Relaxed structures: P4/nmm BiOBr(001) on P4/nmm Bi2OS2(001)

1 cell of BiOBr(001) on 1 of Bi2OS2(001), with [010] along [100]; the film is strained by +0.6% and +0.6% in the plane and −0.4% along its normal. The learned potential PET-MAD placed the film on the substrate, for up to three pairs of terminations. DFT then relaxed up to 6 Å on each side of the interface, with the rest of the substrate held and the rest of the film rigid, and the same atoms of each slab alone.

The interface (14 Bi, 6 Br, 10 O and 8 S atoms), relaxed in r2SCAN+rVV10:
38
Lattice="3.9508 0 0 0 3.9508 0 0 0 64" pbc="T T F"
S 0.004 1.98 7.193
Bi 1.967 0.002 7.536
S 1.976 0.002 10.022
Bi 0 1.975 11.357
O 0 0 12.611
O 1.975 1.975 12.611
Bi 1.975 0 13.866
S 0 1.975 15.218
Bi 0 1.975 17.721
S 1.975 0 18.083
S 0 1.975 21.06
Bi 1.975 0 21.422
S 1.975 0 23.925
Bi 0 1.975 25.277
O 0 0 26.532
O 1.975 1.975 26.532
Bi 1.975 0 27.786
S 0 1.975 29.131
Bi 0.004 1.974 31.625
S 2.012 3.945 32.083
Br 0.052 1.966 35.076
Bi 2.028 3.941 36.603
O 2.028 1.965 37.833
O 0.052 3.941 37.833
Bi 0.053 1.965 39.067
Br 2.028 3.941 40.597
Br 0.053 1.966 43.151
Bi 2.028 3.941 44.69
O 2.029 1.964 45.929
O 0.052 3.942 45.931
Bi 0.052 1.965 47.17
Br 2.028 3.941 48.709
Br 0.053 1.966 51.262
Bi 2.022 3.941 52.786
O 2.026 1.964 54.018
O 0.05 3.942 54.023
Bi 0.045 1.963 55.252
Br 2.026 3.944 56.831

The strained slab of P4/nmm BiOBr(001) alone (6 Bi, 6 Br and 6 O atoms), relaxed in r2SCAN+rVV10:
18
Lattice="3.9508 0 0 0 3.9508 0 0 0 35.84" pbc="T T F"
Br 0.055 1.965 7.017
Bi 2.029 3.937 8.596
O 2.032 1.965 9.827
O 0.057 3.939 9.827
Bi 0.057 1.965 11.062
Br 2.033 3.938 12.59
Br 0.058 1.963 15.143
Bi 2.033 3.938 16.683
O 2.034 1.961 17.922
O 0.057 3.939 17.923
Bi 0.058 1.962 19.162
Br 2.033 3.938 20.701
Br 0.058 1.963 23.254
Bi 2.027 3.938 24.778
O 2.031 1.961 26.011
O 0.055 3.939 26.015
Bi 0.05 1.96 27.245
Br 2.031 3.941 28.823
